Relaxed surfaces of GaZrNbO6 (P42nm)

Miller indices refer to the conventional cell with roughly a = 4.7 Å, c = 9.3 Å. A slab's termination, or an adsorbate's site, needn't be the most stable one. Unless it was free, the lattice is the bulk crystal's, which may come from another functional.

A (110) slab (8 Ga, 8 Nb, 48 O and 8 Zr atoms), relaxed in r2SCAN:
72
Lattice="6.6774 0 0 0 9.2935 0 0 0 27.6908" pbc="T T F"
O 0 4.69 7.328
O 0 7.641 7.44
O 0 1.397 7.479
Zr 0 3.009 8.501
Nb 0 6.114 8.477
Ga 0 9.191 8.514
O 2.077 0.104 8.69
O 4.601 0.104 8.69
O 2.128 3.089 8.702
O 4.55 3.089 8.702
O 2.069 6.096 8.683
O 4.609 6.096 8.683
Zr 3.339 7.709 8.985
Nb 3.339 1.556 9.076
Ga 3.339 4.627 9.079
O 0 4.72 10.005
O 0 7.852 9.955
O 0 1.635 10.172
O 3.339 1.55 10.904
O 3.339 7.813 10.921
O 3.339 4.682 10.957
Ga 0 4.656 11.881
Zr 0 7.742 11.942
Nb 0 1.554 12.015
O 1.335 0.1 12.124
O 5.342 0.1 12.124
O 1.354 6.162 12.091
O 5.324 6.162 12.091
O 1.259 3.139 12.246
O 5.418 3.139 12.246
Nb 3.339 6.198 12.313
Ga 3.339 9.282 12.318
Zr 3.339 3.122 12.473
O 3.339 1.435 13.536
O 3.339 7.741 13.487
O 3.339 4.832 13.61
O 0 4.832 14.081
O 0 1.435 14.155
O 0 7.741 14.204
Zr 0 3.122 15.218
O 2.079 3.139 15.444
O 4.598 3.139 15.444
Nb 0 6.198 15.378
Ga 0 9.282 15.373
O 2.003 0.1 15.567
O 4.674 0.1 15.567
O 1.985 6.162 15.599
O 4.692 6.162 15.599
Nb 3.339 1.554 15.676
Zr 3.339 7.742 15.749
Ga 3.339 4.656 15.81
O 0 4.682 16.734
O 0 1.55 16.786
O 0 7.813 16.77
O 3.339 1.635 17.519
O 3.339 4.72 17.685
O 3.339 7.852 17.735
Nb 0 1.556 18.615
Ga 0 4.627 18.612
Zr 0 7.709 18.706
O 1.262 0.104 19.001
O 5.415 0.104 19.001
O 1.211 3.089 18.989
O 5.466 3.089 18.989
O 1.27 6.096 19.008
O 5.407 6.096 19.008
Zr 3.339 3.009 19.19
Nb 3.339 6.114 19.214
Ga 3.339 9.191 19.177
O 3.339 1.397 20.212
O 3.339 7.641 20.25
O 3.339 4.69 20.363

A (100) slab (6 Ga, 6 Nb, 36 O and 6 Zr atoms), relaxed in r2SCAN:
54
Lattice="4.7217 0 0 0 9.2935 0 0 0 28.6954" pbc="T T F"
O 3.044 0.043 7.398
O 3.201 2.921 7.456
O 2.899 5.998 7.516
Ga 2.662 4.446 8.395
Zr 2.452 7.661 8.443
Nb 2.581 1.491 8.463
O 1.413 3.159 9.18
O 1.283 0.098 9.255
O 1.099 6.39 9.325
O 3.792 1.502 9.882
O 3.764 4.692 9.932
O 3.682 7.797 9.984
Zr 0.17 3.114 10.819
Nb 0.027 6.21 10.817
Ga 0.091 9.288 10.77
O 1.013 1.481 11.704
O 1.002 4.775 11.714
O 0.873 7.776 11.725
O 3.355 0.12 12.23
O 3.308 3.123 12.269
O 3.298 6.153 12.25
Nb 2.449 1.565 13.159
Ga 2.433 4.67 13.189
Zr 2.418 7.76 13.162
O 1.489 3.149 14.017
O 1.455 0.131 14.089
O 1.44 6.165 14.113
O 3.801 1.518 14.582
O 3.816 4.777 14.606
O 3.85 7.795 14.679
Ga 0.072 0.023 15.507
Zr 0.057 3.113 15.533
Nb 0.088 6.211 15.537
O 0.937 1.506 16.445
O 0.947 7.769 16.426
O 0.994 4.766 16.466
O 3.363 0.128 16.981
O 3.233 3.129 16.97
O 3.374 6.128 16.991
Nb 2.388 1.563 17.878
Ga 2.452 4.641 17.925
Zr 2.531 7.761 17.877
O 1.321 3.151 18.711
O 1.403 0.045 18.763
O 1.432 6.149 18.813
O 3.46 1.744 19.37
O 3.644 4.744 19.441
O 3.774 7.805 19.515
Nb 0.221 6.137 20.232
Zr 0.092 3.014 20.252
Ga 0.301 9.093 20.3
O 0.538 1.351 21.179
O 0.841 7.568 21.24
O 0.683 4.69 21.298
